Relaxed structures from a DFT study of Si at the Σ13 (510)[001] symmetric tilt grain boundary in bcc Mo

They can include metastable forms and reference structures, such as a clean host or a free molecule. Learned potentials proposed many of the starting structures, and made any amorphous part.

A bicrystal and its third vector (Mo126Si), relaxed in r2SCAN:
127
Lattice="4.7262 8.0329 -0.0034 -4.7262 8.0329 -0.0034 0.0001 -0.0111 26.5602" pbc="T T T"
Mo -3.151 6.823 0.003
Mo 0.001 6.822 -0.003
Mo 3.153 6.823 0.003
Mo -3.149 9.972 -0.004
Mo 0.001 9.971 0
Mo 3.151 9.972 -0.001
Mo 0.001 3.779 1.268
Mo -1.574 11.812 1.267
Mo 1.577 11.812 1.266
Mo 0.001 0.577 1.605
Mo -1.574 8.612 1.607
Mo 1.576 8.612 1.607
Mo -1.574 5.63 2.199
Mo 1.577 5.63 2.196
Mo 0.001 13.662 2.199
Mo -3.15 10.493 2.975
Mo 0.001 10.493 2.979
Mo 3.152 10.493 2.978
Mo -3.15 7.411 3.463
Mo 0.001 7.411 3.461
Mo 3.152 7.411 3.463
Mo 0.001 4.349 4.175
Mo -1.573 12.382 4.175
Mo 1.575 12.382 4.175
Mo 0.001 1.224 4.735
Mo -1.573 9.261 4.741
Mo 1.575 9.261 4.741
Mo -1.575 6.185 5.338
Mo 1.577 6.185 5.335
Mo 0.001 14.214 5.333
Mo -1.575 3.088 5.992
Mo 1.577 3.088 5.988
Mo 0.001 11.123 5.999
Mo -3.148 8.032 6.6
Mo 0.001 8.035 6.603
Mo 3.15 8.032 6.604
Mo 0.001 4.954 7.214
Mo -1.574 12.982 7.217
Mo 1.576 12.982 7.217
Mo 0.001 1.844 7.829
Mo -1.572 9.88 7.861
Mo 1.574 9.88 7.861
Mo -1.574 6.804 8.467
Mo 1.576 6.804 8.463
Mo 0.001 14.838 8.455
Mo -1.579 3.684 9.015
Mo 1.581 3.684 9.011
Mo 0.001 11.722 9.041
Mo -3.136 8.64 9.735
Mo 3.138 8.64 9.738
Mo 0.001 8.645 9.76
Mo 0.001 5.585 10.241
Mo -3.165 5.592 10.252
Mo 3.167 5.592 10.252
Mo 0.001 2.386 10.852
Mo -1.564 10.437 10.979
Mo 1.566 10.436 10.979
Mo -1.572 7.452 11.646
Mo 1.574 7.452 11.642
Mo 0.001 15.497 11.639
Mo -1.64 4.303 11.913
Mo 1.642 4.303 11.909
Mo 0.001 12.276 11.99
Mo 0.001 9.238 13.208
Si 0.001 3.019 13.254
Mo 0.001 6.045 13.274
Mo -3.165 6.081 13.285
Mo 3.167 6.081 13.285
Mo -3.066 9.203 13.458
Mo 3.068 9.203 13.461
Mo -1.629 4.297 14.637
Mo 1.631 4.297 14.634
Mo 0 12.27 14.558
Mo -1.564 7.43 14.925
Mo 1.566 7.43 14.922
Mo 0.001 15.475 14.939
Mo -1.561 10.424 15.565
Mo 1.563 10.424 15.565
Mo 0.001 2.397 15.687
Mo -3.164 5.567 16.315
Mo 0.001 5.563 16.318
Mo 3.166 5.567 16.315
Mo -3.137 8.629 16.81
Mo 0.001 8.625 16.8
Mo 3.139 8.629 16.814
Mo -1.579 3.672 17.548
Mo 1.581 3.672 17.545
Mo 0.001 11.701 17.517
Mo -1.575 6.787 18.098
Mo 1.577 6.787 18.095
Mo 0.001 14.822 18.096
Mo 0.001 1.826 18.719
Mo -1.575 9.861 18.693
Mo 1.576 9.861 18.693
Mo 0.001 4.932 19.346
Mo -1.573 12.961 19.342
Mo 1.574 12.961 19.342
Mo -3.148 8.013 19.952
Mo 0.001 8.015 19.952
Mo 3.15 8.013 19.956
Mo -1.575 3.067 20.573
Mo 1.577 3.067 20.569
Mo 0.001 11.103 20.563
Mo -1.575 6.165 21.227
Mo 1.577 6.165 21.224
Mo 0.001 14.195 21.223
Mo 0.001 1.205 21.821
Mo -1.574 9.24 21.816
Mo 1.576 9.24 21.816
Mo 0.001 4.329 22.384
Mo -1.574 12.36 22.382
Mo 1.576 12.36 22.382
Mo -3.149 7.39 23.101
Mo 0.001 7.392 23.097
Mo 3.151 7.39 23.101
Mo -3.149 10.471 23.578
Mo 0.001 10.471 23.581
Mo 3.151 10.471 23.581
Mo -1.575 5.609 24.365
Mo 1.576 5.609 24.362
Mo 0.001 13.64 24.354
Mo -1.574 8.59 24.95
Mo 1.576 8.59 24.95
Mo 0.001 0.556 24.952
Mo 0.001 3.759 25.29
Mo -1.574 11.79 25.29
Mo 1.576 11.79 25.29
